Relaxed structures: In0.1875Al0.25Ga0.5625As0.3125Sb0.6875/In0.1875Al0.5Ga0.3125As0.3125Sb0.6875 on GaAs0.25Sb0.75(001)

Each layer is strained to the substrate's lattice, and an alloy is one quasirandom cell.

Bulk In0.1875Al0.25Ga0.5625As0.3125Sb0.6875, strained in its (001) plane (4 Al, 5 As, 9 Ga, 3 In and 11 Sb atoms), relaxed in r2SCAN+rVV10:
32
Lattice="8.4782 0 0 0 8.4782 0 0 0 12.2308" pbc="T T T"
Ga 4.259 4.251 0.589
Ga 8.463 4.35 0.657
In 4.162 8.472 0.689
Ga 0.07 8.384 0.757
Sb 2.117 4.257 2.182
Sb 6.36 4.258 2.193
As 2.018 8.449 2.251
Sb 6.444 8.461 2.281
Al 2.05 2.003 3.668
Ga 2.064 6.449 3.703
Ga 6.414 2.141 3.753
Ga 6.39 6.337 3.778
Sb 4.228 2.069 5.17
Sb 4.219 6.406 5.178
Sb 8.473 2.09 5.385
Sb 8.469 6.383 5.381
Ga 0.006 4.238 6.897
In 4.214 4.248 6.857
In 4.343 8.465 6.998
Al 8.36 8.477 7.048
Sb 6.427 4.249 8.522
Sb 2.034 4.264 8.533
Sb 2.057 8.464 8.566
As 6.424 8.463 8.603
Ga 6.329 2.044 9.997
Al 2.211 2.14 10.051
Al 2.1 6.35 10.136
Ga 6.402 6.429 10.057
As 4.268 2.186 11.404
As 4.256 6.296 11.394
Sb 0.013 2.098 11.517
As 0.004 6.396 11.499

Bulk In0.1875Al0.5Ga0.3125As0.3125Sb0.6875, strained in its (001) plane (8 Al, 5 As, 5 Ga, 3 In and 11 Sb atoms), relaxed in r2SCAN+rVV10:
32
Lattice="8.4782 0 0 0 8.4782 0 0 0 12.2779" pbc="T T T"
Al 8.471 4.122 0.646
Al 4.237 4.238 0.57
Al 4.149 0.005 0.672
In 0.095 0.086 0.763
Sb 2.134 4.226 2.189
Sb 6.337 4.217 2.166
As 2.242 0.005 2.281
Sb 6.258 0.014 2.285
Al 2.149 2.026 3.714
Ga 2.135 6.43 3.704
Al 6.343 2.158 3.796
Al 6.356 6.315 3.758
Sb 0.018 2.164 5.316
Sb 4.227 2.174 5.317
Sb 0.016 6.324 5.303
Sb 4.232 6.314 5.306
Al 4.227 4.235 6.905
Ga 0.025 4.251 6.931
In 4.33 0.016 7.027
In 8.371 0 7.063
Sb 2.146 4.228 8.505
Sb 6.341 4.235 8.491
Sb 2.131 0.014 8.681
As 6.328 0.024 8.714
Ga 6.251 6.42 10.029
Al 6.332 2.064 10.11
Ga 2.133 2.164 10.149
Ga 2.228 6.317 10.088
As 8.473 2.178 11.441
As 4.228 2.106 11.533
Sb 8.473 6.292 11.458
As 4.239 6.375 11.533

A superlattice of the two layers (19 Al, 12 As, 21 Ga, 8 In and 36 Sb atoms), relaxed in r2SCAN:
96
Lattice="8.4782 0 0 0 8.4782 0 0 0 36.763" pbc="T T T"
Ga 0.059 4.239 0.602
Ga 0.097 0.001 0.722
Ga 4.181 4.261 0.746
In 4.134 8.461 0.827
Sb 6.409 4.241 2.158
Sb 6.487 -0.001 2.288
Sb 2.062 4.245 2.288
As 1.973 8.472 2.312
Al 2.039 1.997 3.745
Ga 2.019 6.465 3.745
Ga 6.426 2.153 3.767
Ga 6.442 6.325 3.751
Sb 4.24 6.407 5.132
Sb 4.243 2.073 5.189
Sb 8.459 2.092 5.425
Sb 8.456 6.386 5.425
In 4.214 4.27 6.849
Ga 0.003 4.238 6.917
In 4.352 8.447 6.987
Al 8.352 0.002 7.066
Sb 2.036 4.268 8.533
Sb 6.424 4.255 8.52
Sb 2.058 8.461 8.558
As 6.424 8.46 8.599
Ga 6.333 2.043 9.975
Al 2.202 2.139 10.041
Ga 6.41 6.433 10.042
Al 2.089 6.352 10.131
As 4.264 6.302 11.34
As 4.276 2.182 11.354
Sb 0.001 2.102 11.519
As 8.472 6.395 11.507
Ga 4.282 4.254 12.732
Ga 8.434 4.352 12.907
In 4.174 8.47 12.856
Ga 0.065 8.385 12.995
Sb 2.172 4.255 14.307
Sb 6.299 4.265 14.431
As 2.061 8.442 14.43
Sb 6.408 8.459 14.501
Al 2.119 2.027 15.788
Ga 2.153 6.415 15.835
Ga 6.338 2.127 15.984
Ga 6.304 6.356 16.026
Sb 0.05 2.174 17.407
Sb 0.05 6.303 17.396
Sb 4.167 2.065 17.478
Sb 4.164 6.409 17.531
Al 0.054 4.244 19.001
Al 4.175 4.225 18.994
In 0.098 8.471 19.112
Al 4.119 0.012 19.168
Sb 6.357 4.24 20.486
Sb 2.114 4.238 20.634
Sb 6.287 0.003 20.677
As 2.189 8.472 20.713
Al 2.112 2.023 22.119
Al 6.376 2.183 22.136
Al 6.354 6.299 22.137
Ga 2.133 6.434 22.137
Sb 4.244 2.181 23.646
Sb 0.001 2.17 23.715
Sb 0.001 6.315 23.694
Sb 4.244 6.311 23.696
Al 4.23 4.219 25.267
Ga 0.019 4.252 25.318
In 4.337 0.035 25.379
In 8.362 8.474 25.439
Sb 2.15 4.223 26.862
Sb 6.336 4.229 26.854
Sb 2.137 0.014 27.034
As 6.321 0.025 27.072
Ga 2.233 6.313 28.44
Ga 6.249 6.418 28.373
Al 6.333 2.062 28.457
Ga 2.134 2.164 28.501
As 8.466 2.173 29.779
Sb 8.466 6.291 29.798
As 4.24 2.112 29.87
As 4.25 6.365 29.874
Al 4.266 4.233 31.194
Al 4.156 0.005 31.257
Al 8.446 4.116 31.253
In 0.089 0.087 31.379
Sb 2.129 4.222 32.742
As 2.261 0.004 32.849
Sb 6.348 4.208 32.832
Sb 6.239 0.018 32.883
Ga 2.144 6.414 34.236
Al 2.174 2.037 34.256
Al 6.331 2.121 34.444
Al 6.362 6.346 34.383
Sb 0.073 2.077 35.872
Sb 4.186 2.188 35.936
Sb 4.196 6.295 35.873
Sb 0.069 6.399 35.866
